Relaxed structures from a DFT study of an O vacancy holding one H in amorphous In-Ga-Zn oxide (In:Ga:Zn = 10:1:1)

They can include metastable forms and reference structures, such as a clean host or a free molecule. Learned potentials proposed many of the starting structures, and made any amorphous part.

A periodic cell (Ga6HIn60O104Zn6, charge +1), relaxed in HSE06:
177
Lattice="13.3438 0 0 0 13.3438 0 0 0 13.3438" pbc="T T T"
O 1.165 7.76 0.008
O 3.212 1.732 0.141
O 5.962 0.928 0.224
In 8.182 7.11 0.169
In 11.848 1.564 0.298
O 0.301 2.704 0.321
O 4.189 5.941 0.321
O 6.504 9.109 0.394
Ga 11.141 9.346 0.449
O 9.291 9.035 0.511
In 3.398 3.901 0.563
O 6.902 5.509 0.55
O 8.093 12.162 0.669
O 1.212 10.67 0.829
O 11.474 11.164 0.817
O 4.171 11.712 0.756
H 0.103 6.21 0.925
O 12.906 5.402 1.033
In 6.63 2.928 1.171
O 10.711 3.027 1.292
Ga 1.71 8.924 1.298
In 10.959 6.165 1.651
O 11.738 8.138 1.69
O 3.492 8.918 1.706
In 5.201 10.143 1.656
In 9.946 12.512 1.669
In 4.864 0.079 1.834
Zn 0.436 3.61 1.95
In 13.23 11.778 2.041
O 11.983 0.211 2.106
O 5.05 3.756 2.149
In 5.31 5.825 2.062
O 8.973 6.937 2.218
O 2.261 4.148 2.35
In 9.238 8.899 2.827
O 6.358 1.306 2.895
O 1.221 8.119 2.94
O 5.919 11.84 2.94
O 3.325 0.851 2.989
In 9.761 2.497 3.026
O 9.395 10.928 2.974
O 9.19 0.492 3.083
O 7.98 3.581 3.068
O 10.649 4.987 3.352
O 3.758 6.4 3.405
O 12.463 10.523 3.542
O 0.333 2.664 3.632
In 1.607 5.903 3.61
O 6.646 6.207 3.595
O 5.449 9.05 3.64
In 12.683 8.488 3.739
In 8.609 5.483 3.824
In 3.281 8.654 3.79
O 0.742 12.697 3.774
In 2.687 2.719 3.87
In 7.457 13.078 3.924
In 12.55 0.861 4.147
O 3.238 10.742 4.149
O 10.711 8.25 4.262
In 6.38 2.806 4.381
In 12.355 4.242 4.395
Zn 10.581 11.008 4.44
In 2.781 12.841 4.442
Ga 6.494 7.795 4.488
O 11.089 2.434 4.629
O 8.079 8.681 4.651
In 5.321 10.892 4.788
O 4.484 3.482 4.86
O 11.585 12.473 5.229
O 2.106 4.696 5.359
In 4.043 5.707 5.419
O 2.696 7.457 5.381
In 0.05 11.279 5.401
O 7.194 1.125 5.607
O 2.622 1.539 5.613
O 7.144 11.697 5.578
Ga 9.549 8.157 5.732
O 0.18 9.134 5.707
O 8.919 6.26 5.757
O 4.473 12.604 5.773
O 7.433 3.867 5.931
O 5.721 7.079 5.995
O 9.889 10.254 6.146
O 13.031 1.23 6.208
O 1.738 12.199 6.272
O 12.323 4.534 6.44
O 4.668 9.871 6.53
In 3.892 2.821 6.825
Zn 0.844 5.138 6.803
In 8.343 2.231 7.033
In 11.438 2.189 6.958
In 6.931 5.591 6.977
In 1.872 8.254 7.013
In 5.976 13.266 7.059
O 9.906 0.707 7.176
In 1.379 0.764 7.152
O 4.683 4.795 7.22
O 10.572 7.688 7.189
In 8.078 10.639 7.197
In 3.37 11.301 7.242
In 10.772 12.17 7.205
In 10.465 5.555 7.3
In 12.237 8.809 7.399
O 12.519 11.024 7.437
O 10.022 3.501 7.649
O 0.252 7.112 7.617
O 5.479 1.849 7.701
In 5.401 8.487 7.839
O 7.524 8.807 7.928
O 1.973 10.003 8.233
O 2.586 1.99 8.334
O 3.438 7.671 8.305
O 7.009 12.009 8.413
O 1.88 5.065 8.491
O 8.524 5.647 8.467
O 4.345 12.552 8.558
O 6.081 6.66 8.693
O 9.665 11.136 8.731
O 12.142 1.861 9.03
O 7.794 2.571 8.991
In 4.065 5.813 9.043
O 1.201 12.948 9.002
O 11.548 5.541 9.118
In 0.317 10.997 9.295
In 0.255 6.106 9.51
In 7.881 7.425 9.537
O 12.442 9.164 9.482
In 5.748 2.728 9.596
Ga 8.307 4.207 9.638
O 4.882 9.62 9.642
In 3.091 0.288 9.873
In 2.084 3.405 9.858
In 11.472 3.577 9.908
O 4.051 3.962 9.968
In 2.903 9.051 10.002
Zn 8.54 12.116 9.958
In 10.556 9.758 10.209
In 5.622 11.704 10.16
In 13.165 0.635 10.325
O 12.122 12.135 10.256
O 0.193 4.082 10.358
O 9.677 7.909 10.392
O 6.723 4.378 10.524
O 1.637 7.407 10.545
O 4.786 1.266 10.681
O 9.689 4.44 10.794
O 1.671 1.564 10.899
Zn 10.711 6.358 10.888
O 4.453 6.716 11.031
O 1.346 10.236 11.047
O 7.31 13.104 10.957
O 6.828 10.314 11.216
O 3.725 12.092 11.17
O 12.576 6.447 11.492
O 9.619 11.112 11.519
O 7.156 7.24 11.611
In 0.127 8.464 11.604
In 5.576 8.686 11.66
O 11.571 3.118 12.023
In 5.776 5.381 12.06
O 3.574 9.056 12.143
O 11.774 9.501 12.101
In 11.442 12.038 12.203
Ga 4.717 1.673 12.424
In 13.296 4.495 12.402
In 2.782 6.788 12.359
O 13.091 0.215 12.468
O 2.036 4.767 12.465
In 2.807 10.992 12.648
In 7.965 0.468 12.746
Zn 1.461 1.385 12.84
O 5.201 3.437 12.761
In 9.735 3.805 12.857
In 8.019 10.473 12.868
O 10.239 0.26 13.076
O 8.186 2.507 13.225
O 9.951 5.88 13.166

A periodic cell (Ga6HIn60O104Zn6, charge +1), relaxed in r2SCAN:
177
Lattice="13.3438 0 0 0 13.3438 0 0 0 13.3438" pbc="T T T"
O 10.15 5.804 0.02
O 6.011 0.941 0.196
O 3.278 1.681 0.168
In 8.341 6.986 0.165
In 11.897 1.548 0.299
O 0.334 2.819 0.328
O 4.186 5.936 0.266
O 6.448 9.196 0.353
In 3.41 3.882 0.536
O 6.946 5.46 0.523
O 9.29 8.962 0.505
Ga 11.155 9.263 0.47
O 8.112 12.152 0.64
O 4.067 11.788 0.748
O 1.158 10.633 0.785
O 11.459 11.104 0.831
In 6.666 2.975 1.127
Ga 1.678 8.898 1.249
O 10.866 3.074 1.313
In 5.163 10.229 1.619
O 11.739 8.061 1.729
O 3.451 8.965 1.675
In 9.957 12.505 1.661
In 4.765 0.174 1.791
In 5.351 5.863 1.988
In 11.002 6.051 1.965
In 13.237 11.779 2.015
O 11.98 0.201 2.087
Zn 0.236 3.572 2.051
O 5.032 3.788 2.116
O 2.158 4.142 2.223
O 8.967 6.86 2.3
In 9.174 8.86 2.811
O 6.271 1.313 2.853
O 12.956 5.382 2.869
O 1.198 8.052 2.913
O 9.326 10.909 2.92
O 5.879 11.899 2.886
O 9.166 0.562 2.985
O 3.231 0.944 2.993
In 9.758 2.58 3.016
O 7.878 3.558 2.956
In 1.699 5.966 3.246
O 3.776 6.469 3.283
O 10.385 4.718 3.502
O 12.459 10.521 3.499
O 6.558 6.244 3.62
O 5.426 9.111 3.593
O 0.272 2.62 3.72
In 12.646 8.502 3.724
In 3.274 8.732 3.767
O 0.721 12.7 3.771
In 7.443 13.134 3.848
In 2.55 2.795 3.883
In 8.451 5.409 3.963
O 3.217 10.806 4.136
In 12.483 0.806 4.175
In 6.299 2.836 4.299
O 10.666 8.251 4.289
Zn 10.517 10.936 4.375
Ga 6.46 7.868 4.479
In 2.753 12.908 4.45
In 12.203 4.161 4.63
O 8.014 8.8 4.631
O 11.023 2.316 4.707
In 5.326 10.967 4.745
O 4.413 3.523 4.836
O 2.011 4.823 5.038
O 11.467 12.398 5.114
In 4.04 5.751 5.311
O 2.755 7.512 5.344
In 0.033 11.318 5.391
O 7.216 1.227 5.53
O 7.148 11.798 5.559
O 2.543 1.638 5.659
H 11.535 5.69 5.701
O 0.174 9.142 5.658
O 4.481 12.701 5.728
O 7.494 4.005 5.752
O 8.742 6.439 5.808
Ga 9.472 8.279 5.773
O 5.671 7.159 5.982
O 9.853 10.265 6.11
O 12.875 0.697 6.349
O 1.752 12.233 6.276
O 4.731 9.958 6.505
O 12.938 3.694 6.551
In 3.939 2.812 6.835
Zn 1.147 4.712 6.78
In 8.427 2.326 6.915
In 6.933 5.673 6.947
In 11.534 2.108 7.008
In 1.86 8.258 6.969
In 6.036 13.305 7.004
O 4.688 4.837 7.137
O 9.876 0.738 7.192
In 1.342 0.813 7.192
In 10.408 5.689 7.228
In 8.087 10.7 7.186
In 3.387 11.348 7.222
In 10.813 12.24 7.151
O 10.444 7.843 7.301
In 12.218 8.821 7.378
O 12.517 11.022 7.416
O 10.129 3.576 7.561
O 0.226 7.16 7.578
O 5.565 1.894 7.669
In 5.417 8.533 7.804
O 7.545 8.844 7.911
O 1.981 10.028 8.201
O 3.453 7.711 8.267
O 2.623 2.01 8.372
O 2.026 5.071 8.438
O 7.049 12.063 8.403
O 8.555 5.694 8.463
O 4.392 12.599 8.527
O 6.11 6.687 8.684
O 9.71 11.183 8.707
O 7.882 2.654 8.895
O 11.583 5.586 9.02
In 4.108 5.847 8.985
O 1.227 12.969 9.043
O 12.098 1.781 9.09
In 0.334 11.014 9.271
In 0.312 6.093 9.376
In 7.908 7.481 9.541
O 12.469 9.162 9.494
In 5.858 2.723 9.588
Ga 8.382 4.258 9.628
O 4.902 9.657 9.61
In 11.489 3.598 9.79
In 3.12 0.299 9.867
In 2.204 3.438 9.944
O 4.179 3.998 9.943
Zn 8.592 12.156 9.937
In 2.919 9.075 9.961
In 5.666 11.715 10.126
O 0.234 4.071 10.2
In 10.569 9.775 10.175
O 12.169 12.136 10.302
In 13.206 0.651 10.395
O 9.708 7.913 10.44
O 1.642 7.392 10.48
O 4.83 1.276 10.646
O 6.833 4.343 10.572
O 9.772 4.522 10.796
Zn 10.792 6.375 10.764
O 7.345 13.135 10.925
O 1.719 1.602 10.966
O 4.496 6.75 10.982
O 1.352 10.24 11.033
O 6.917 10.28 11.126
O 3.762 12.089 11.15
O 12.607 6.353 11.499
O 9.639 11.114 11.507
O 7.206 7.218 11.642
In 0.126 8.441 11.556
In 5.607 8.703 11.653
O 11.648 3.07 11.943
In 5.801 5.393 12.013
O 3.58 9.059 12.107
O 11.772 9.449 12.115
In 11.476 11.979 12.229
In 0.014 4.447 12.26
O 2.103 4.708 12.286
In 2.806 6.81 12.29
Ga 4.768 1.662 12.393
O 13.204 0.204 12.559
In 2.774 10.999 12.612
In 8.013 0.474 12.734
O 5.211 3.441 12.723
In 9.846 3.797 12.85
In 8.042 10.445 12.847
Zn 1.506 1.374 12.912
O 10.294 0.254 13.049
O 8.275 2.517 13.215
O 1.188 7.74 13.289

A periodic cell (Ga6HIn60O104Zn6, charge +1), relaxed in HSE06:
177
Lattice="13.3438 0 0 0 13.3438 0 0 0 13.3438" pbc="T T T"
O 10.143 5.783 0.04
O 3.249 1.747 0.144
O 5.986 0.964 0.213
In 8.36 6.985 0.164
In 11.889 1.552 0.301
O 0.299 2.84 0.331
O 4.204 5.963 0.282
O 6.436 9.232 0.354
In 3.419 3.917 0.544
O 6.951 5.498 0.516
O 9.282 8.958 0.49
Ga 11.148 9.269 0.461
O 8.124 12.16 0.626
O 1.186 10.652 0.805
O 11.471 11.111 0.799
O 4.085 11.783 0.756
In 6.661 2.973 1.135
O 10.813 3.029 1.3
Ga 1.685 8.912 1.266
In 5.163 10.23 1.638
O 11.721 8.069 1.734
O 3.452 8.976 1.703
In 9.957 12.503 1.657
In 4.791 0.154 1.81
In 5.356 5.867 1.996
In 11.008 6.056 1.965
In 13.238 11.779 2.018
O 11.986 0.187 2.085
Zn 0.273 3.564 2.062
O 5.05 3.804 2.107
O 2.187 4.131 2.25
O 8.991 6.866 2.298
In 9.202 8.85 2.809
O 6.271 1.314 2.88
O 12.96 5.369 2.863
O 1.198 8.031 2.916
O 9.388 10.88 2.891
O 5.889 11.896 2.905
O 9.149 0.536 2.992
O 3.252 0.912 2.993
In 9.746 2.553 3.011
O 7.882 3.546 2.969
In 1.706 5.952 3.247
O 3.78 6.464 3.303
O 10.385 4.714 3.479
O 12.492 10.519 3.495
O 6.589 6.263 3.586
O 5.435 9.115 3.611
O 0.292 2.605 3.721
In 12.659 8.512 3.722
In 3.29 8.726 3.779
O 0.728 12.691 3.773
In 2.569 2.765 3.875
In 8.461 5.407 3.95
In 7.432 13.149 3.879
O 3.241 10.797 4.143
In 12.502 0.8 4.176
In 6.308 2.838 4.315
O 10.687 8.288 4.293
Zn 10.526 10.926 4.386
In 2.761 12.88 4.441
Ga 6.474 7.864 4.475
In 12.183 4.141 4.603
O 8.034 8.785 4.615
O 11.033 2.297 4.664
O 4.417 3.508 4.827
In 5.333 10.964 4.76
O 2.017 4.848 5.042
O 11.491 12.383 5.13
In 4.023 5.757 5.326
O 2.785 7.545 5.372
In 0.033 11.308 5.394
O 7.212 1.23 5.56
O 2.558 1.622 5.644
O 7.144 11.8 5.569
H 11.506 5.691 5.679
O 0.165 9.141 5.666
O 4.477 12.685 5.745
O 7.476 4.002 5.76
O 8.743 6.431 5.791
Ga 9.484 8.27 5.76
O 5.684 7.141 5.97
O 9.825 10.28 6.123
O 12.898 0.738 6.335
O 1.76 12.206 6.265
O 12.901 3.718 6.52
O 4.751 9.963 6.527
In 3.942 2.802 6.812
Zn 1.113 4.728 6.756
In 8.439 2.319 6.92
In 6.943 5.674 6.932
In 11.543 2.111 7.018
In 1.859 8.253 6.985
In 6.021 13.299 7.018
O 4.652 4.829 7.129
In 10.796 12.215 7.147
O 9.903 0.732 7.19
In 1.363 0.775 7.164
In 10.414 5.671 7.218
In 8.071 10.695 7.206
In 3.391 11.334 7.225
O 10.465 7.83 7.27
In 12.22 8.824 7.385
O 12.513 11.022 7.42
O 10.114 3.564 7.507
O 0.229 7.182 7.61
O 5.526 1.87 7.686
In 5.405 8.518 7.809
O 7.519 8.851 7.931
O 1.991 10.017 8.204
O 2.615 1.985 8.33
O 3.452 7.695 8.28
O 1.993 5.068 8.421
O 7.032 12.061 8.406
O 8.553 5.689 8.455
O 4.376 12.575 8.542
O 6.108 6.673 8.662
O 9.702 11.177 8.716
O 7.847 2.67 8.875
O 11.594 5.552 9.007
In 4.109 5.836 8.987
O 1.232 12.956 9.033
O 12.102 1.807 9.105
In 0.337 11.005 9.272
In 0.318 6.095 9.389
In 7.899 7.472 9.528
O 12.458 9.181 9.489
In 5.828 2.73 9.581
Ga 8.36 4.258 9.624
O 4.9 9.634 9.623
In 2.174 3.404 9.847
In 11.505 3.603 9.834
In 3.124 0.287 9.872
O 4.132 3.984 9.914
In 2.922 9.063 9.969
Zn 8.583 12.146 9.951
In 5.656 11.699 10.128
O 0.256 4.082 10.229
In 10.569 9.77 10.187
O 12.187 12.13 10.316
In 13.209 0.638 10.37
O 9.706 7.909 10.389
O 6.798 4.357 10.548
O 1.644 7.394 10.493
O 4.809 1.3 10.66
Zn 10.794 6.377 10.724
O 9.754 4.505 10.787
O 1.714 1.599 10.922
O 7.342 13.132 10.941
O 4.495 6.733 10.993
O 1.368 10.232 11.027
O 6.901 10.299 11.145
O 3.767 12.092 11.16
O 12.605 6.359 11.48
O 9.646 11.101 11.514
O 7.213 7.241 11.634
In 0.137 8.447 11.56
In 5.614 8.71 11.664
O 11.643 3.117 11.96
In 5.815 5.408 12.023
O 3.596 9.061 12.11
O 11.766 9.404 12.109
In 11.454 12.011 12.221
In 0.017 4.475 12.272
In 2.814 6.822 12.309
Ga 4.75 1.698 12.403
O 2.066 4.782 12.407
O 13.176 0.249 12.526
In 2.799 10.992 12.617
In 7.989 0.482 12.74
O 5.215 3.468 12.729
Zn 1.483 1.438 12.873
In 9.832 3.791 12.852
In 8.035 10.453 12.852
O 10.286 0.262 13.055
O 8.249 2.523 13.205
O 1.205 7.782 13.286

A periodic cell (Ga6HIn60O104Zn6, charge +1), relaxed in r2SCAN:
177
Lattice="13.3438 0 0 0 13.3438 0 0 0 13.3438" pbc="T T T"
O 3.195 1.707 0.082
O 5.991 0.932 0.209
In 8.127 7.104 0.222
In 11.848 1.576 0.271
O 0.342 2.651 0.285
O 4.154 5.916 0.301
In 3.28 3.886 0.415
O 6.568 8.958 0.395
Ga 11.151 9.367 0.443
O 9.308 9.061 0.519
O 6.869 5.403 0.604
O 4.322 11.591 0.671
O 8.059 12.173 0.681
O 1.26 10.741 0.843
O 11.478 11.181 0.831
In 6.608 2.95 1.163
O 12.866 5.199 1.174
O 10.645 2.978 1.294
Ga 1.716 8.975 1.287
In 11.066 6.128 1.601
In 5.246 9.998 1.644
O 11.68 8.185 1.733
O 3.5 8.842 1.697
In 9.945 12.523 1.655
In 5.046 13.25 1.773
Zn 0.302 3.546 1.955
In 13.224 11.817 2.031
O 11.95 0.23 2.098
O 4.884 3.635 2.109
In 5.239 5.76 2.057
O 8.984 6.928 2.211
O 2.216 4.013 2.301
O 3.419 0.669 2.81
In 9.318 8.897 2.809
O 1.22 8.174 2.922
O 6.016 11.714 2.926
O 6.35 1.25 2.972
In 9.728 2.514 3.05
O 7.915 3.59 3.05
O 9.354 10.96 3.004
O 9.202 0.492 3.095
O 10.576 4.957 3.337
In 3.356 2.638 3.433
In 1.481 5.855 3.389
O 3.658 6.302 3.37
O 12.44 10.547 3.547
O 0.038 2.73 3.63
O 6.579 6.174 3.6
O 5.402 8.998 3.645
In 12.684 8.495 3.741
In 8.584 5.517 3.798
In 3.223 8.63 3.798
O 0.719 12.749 3.765
In 7.524 12.98 3.939
O 3.196 10.737 4.13
In 12.455 0.891 4.153
O 10.722 8.208 4.305
In 12.186 4.225 4.441
Zn 10.574 11.043 4.443
In 2.763 12.866 4.389
In 6.55 2.731 4.5
Ga 6.507 7.791 4.473
O 8.082 8.689 4.618
O 10.896 2.436 4.786
O 4.647 3.566 4.841
In 5.286 10.875 4.769
O 11.559 12.51 5.242
H 1.792 3.722 5.311
O 2.644 1.728 5.407
In 4.068 5.744 5.383
O 2.679 7.391 5.395
In 0.054 11.312 5.38
O 1.972 4.668 5.484
O 7.115 11.656 5.602
O 7.314 1.057 5.657
Ga 9.523 8.166 5.748
O 0.211 9.152 5.7
O 4.47 12.646 5.72
O 8.869 6.272 5.769
O 7.518 3.834 6.033
O 5.724 7.101 5.991
O 9.911 10.247 6.137
O 13.033 1.29 6.181
O 1.747 12.277 6.237
O 12.251 4.575 6.481
O 4.607 9.864 6.503
In 3.92 2.836 6.777
Zn 0.699 5.257 6.927
In 11.446 2.219 7.016
In 6.935 5.605 6.985
In 1.868 8.28 7.004
In 1.418 0.859 7.069
In 8.39 2.186 7.142
In 5.99 13.25 7.052
O 4.641 4.824 7.193
O 10.523 7.716 7.235
In 8.092 10.622 7.204
In 3.354 11.343 7.223
In 10.794 12.178 7.244
O 9.944 0.705 7.318
In 10.425 5.581 7.366
In 12.211 8.833 7.378
O 12.539 11.033 7.408
O 5.53 1.88 7.648
O 0.226 7.138 7.624
O 10.042 3.508 7.842
In 5.4 8.502 7.822
O 7.539 8.771 7.901
O 1.966 10.043 8.214
O 2.601 2.047 8.291
O 3.429 7.698 8.299
O 7.024 12.001 8.425
O 1.834 5.109 8.534
O 8.507 5.643 8.486
O 4.366 12.587 8.524
O 6.055 6.667 8.694
O 9.659 11.116 8.727
O 1.209 12.986 8.941
O 12.242 1.95 9.014
In 4.025 5.826 9.042
O 7.81 2.506 9.095
O 11.518 5.618 9.175
In 0.318 11.038 9.272
O 12.446 9.184 9.475
In 5.735 2.736 9.583
In 0.204 6.163 9.589
In 7.867 7.405 9.56
O 4.896 9.657 9.611
Ga 8.315 4.184 9.656
In 3.084 0.321 9.832
In 2.03 3.461 9.918
In 11.452 3.617 9.939
O 4.032 3.962 9.966
In 2.907 9.098 9.983
Zn 8.548 12.121 9.95
In 10.539 9.753 10.198
In 5.631 11.727 10.172
O 12.08 12.172 10.181
In 13.168 0.652 10.297
O 0.138 4.155 10.451
O 6.696 4.41 10.472
O 1.628 7.464 10.525
O 9.638 7.927 10.453
O 4.81 1.24 10.656
O 9.66 4.489 10.831
O 1.674 1.581 10.878
O 7.299 13.089 10.949
Zn 10.657 6.381 11.021
O 4.443 6.733 11.021
O 1.349 10.306 11.035
O 3.719 12.121 11.144
O 6.827 10.288 11.229
O 9.601 11.137 11.502
O 12.535 6.546 11.56
O 7.14 7.162 11.633
In 0.12 8.539 11.592
In 5.581 8.652 11.632
O 11.53 3.102 12.039
In 5.758 5.363 12.047
O 3.59 9.077 12.121
O 11.773 9.602 12.091
In 11.459 12.023 12.173
O 2.026 4.802 12.322
In 2.765 6.849 12.35
O 13.099 0.169 12.444
Ga 4.722 1.643 12.405
In 13.252 4.6 12.531
In 2.818 11.016 12.632
In 8.003 0.479 12.718
O 5.18 3.421 12.739
Zn 1.447 1.309 12.818
In 9.713 3.822 12.88
In 8.031 10.47 12.871
O 10.233 0.253 13.046
O 9.933 5.924 13.142
O 8.144 2.528 13.183
O 1.191 7.886 13.296

A periodic cell (Ga6HIn60O104Zn6, charge +1), relaxed in HSE06:
177
Lattice="13.3438 0 0 0 13.3438 0 0 0 13.3438" pbc="T T T"
O 3.18 1.755 0.068
O 5.99 0.985 0.243
In 8.133 7.102 0.214
In 11.842 1.573 0.282
O 0.317 2.651 0.297
O 4.172 5.936 0.315
In 3.281 3.91 0.428
O 6.567 8.969 0.394
Ga 11.142 9.373 0.432
O 9.304 9.05 0.492
O 6.87 5.398 0.592
O 4.358 11.601 0.674
O 8.06 12.171 0.664
O 1.293 10.793 0.843
O 11.496 11.183 0.808
In 6.619 3.063 1.075
O 12.831 5.194 1.146
O 10.598 2.929 1.296
Ga 1.737 9.026 1.289
In 11.068 6.139 1.593
In 9.939 12.497 1.643
O 11.64 8.201 1.747
O 3.518 8.877 1.709
In 5.267 10.008 1.655
In 5.082 13.248 1.793
Zn 0.321 3.577 1.954
In 13.228 11.821 2.039
O 11.945 0.214 2.106
O 4.924 3.641 2.106
In 5.226 5.765 2.074
O 8.985 6.929 2.197
O 2.245 3.981 2.316
O 3.44 0.655 2.809
In 9.369 8.87 2.805
O 1.233 8.272 2.922
O 6.02 11.692 2.938
In 9.691 2.428 3.034
O 7.919 3.559 3.047
O 9.425 10.909 2.964
O 9.174 0.422 3.103
O 6.324 1.19 3.07
O 10.578 4.983 3.318
In 3.392 2.617 3.423
In 1.478 5.862 3.385
O 3.66 6.304 3.388
O 13.31 2.754 3.608
O 6.603 6.19 3.561
O 12.463 10.559 3.559
In 12.707 8.509 3.746
O 5.411 8.999 3.666
In 8.585 5.493 3.759
In 3.228 8.648 3.795
O 0.731 12.758 3.765
In 7.494 12.98 3.993
In 12.476 0.89 4.15
O 3.211 10.744 4.158
O 10.756 8.228 4.321
Zn 10.592 11.073 4.438
In 2.776 12.862 4.384
In 6.546 2.72 4.499
In 12.082 4.155 4.459
Ga 6.522 7.785 4.469
O 8.115 8.655 4.618
O 10.845 2.378 4.774
O 4.65 3.552 4.834
In 5.284 10.871 4.785
H 1.795 3.761 5.309
O 11.605 12.535 5.265
O 2.658 1.715 5.394
In 4.051 5.759 5.394
O 2.733 7.449 5.419
In 0.059 11.308 5.39
O 1.981 4.697 5.493
O 7.103 11.645 5.615
O 7.309 1.059 5.705
O 8.89 6.219 5.738
Ga 9.532 8.071 5.713
O 0.205 9.154 5.713
O 4.469 12.641 5.74
O 7.477 3.822 6.04
O 5.748 7.076 5.982
O 9.892 10.356 6.145
O 13.067 1.409 6.165
O 1.747 12.275 6.231
O 12.227 4.755 6.393
O 4.636 9.882 6.537
In 3.921 2.832 6.756
Zn 0.679 5.312 6.894
In 1.421 0.85 7.041
In 6.925 5.586 6.981
In 1.873 8.297 7.012
In 11.402 2.071 7.057
In 8.387 2.196 7.14
In 5.978 13.251 7.075
O 4.612 4.823 7.182
O 10.515 7.719 7.218
In 8.075 10.61 7.218
In 3.357 11.345 7.22
In 10.758 12.101 7.236
O 9.905 0.629 7.349
In 10.436 5.562 7.359
In 12.211 8.822 7.386
O 12.537 11.019 7.414
O 5.486 1.865 7.672
O 10.066 3.471 7.745
O 0.245 7.176 7.662
In 5.389 8.49 7.832
O 7.511 8.776 7.922
O 1.983 10.046 8.214
O 2.59 2.035 8.255
O 3.428 7.691 8.309
O 7.01 11.994 8.43
O 1.802 5.106 8.517
O 8.507 5.625 8.473
O 4.356 12.572 8.538
O 6.056 6.649 8.684
O 9.641 11.075 8.758
O 1.209 12.982 8.928
In 4.02 5.826 9.04
O 12.2 1.921 9.052
O 7.786 2.539 9.07
O 11.541 5.575 9.157
In 0.321 11.025 9.27
In 7.864 7.397 9.542
O 12.432 9.192 9.472
In 5.713 2.743 9.582
In 0.222 6.153 9.598
O 4.896 9.633 9.631
Ga 8.294 4.193 9.673
In 3.088 0.31 9.833
In 2.016 3.43 9.832
O 4 3.963 9.933
In 11.48 3.612 9.96
In 2.909 9.091 9.992
Zn 8.542 12.104 9.969
In 10.539 9.737 10.218
In 5.63 11.71 10.171
O 12.104 12.152 10.202
In 13.177 0.626 10.291
O 9.637 7.908 10.417
O 0.168 4.141 10.464
O 6.676 4.406 10.484
O 1.636 7.462 10.538
O 4.788 1.27 10.672
O 1.673 1.573 10.844
O 9.67 4.466 10.814
Zn 10.668 6.374 10.989
O 4.432 6.731 11.028
O 1.366 10.297 11.019
O 7.299 13.086 10.966
O 6.819 10.299 11.245
O 3.734 12.128 11.15
O 12.545 6.541 11.534
O 9.614 11.121 11.521
O 7.136 7.174 11.629
In 0.134 8.54 11.589
In 5.585 8.663 11.64
In 5.75 5.391 12.043
O 11.537 3.121 12.052
O 3.605 9.088 12.125
O 11.777 9.566 12.088
In 11.451 12.04 12.172
O 13.072 0.198 12.425
Ga 4.715 1.665 12.422
O 2.008 4.857 12.409
In 2.768 6.865 12.373
In 13.258 4.602 12.533
In 2.858 11.021 12.637
In 7.987 0.485 12.729
O 5.164 3.454 12.726
Zn 1.435 1.361 12.79
In 9.73 3.818 12.878
In 8.03 10.466 12.874
O 10.226 0.25 13.06
O 8.147 2.54 13.144
O 9.921 5.907 13.148
O 1.212 7.938 13.296
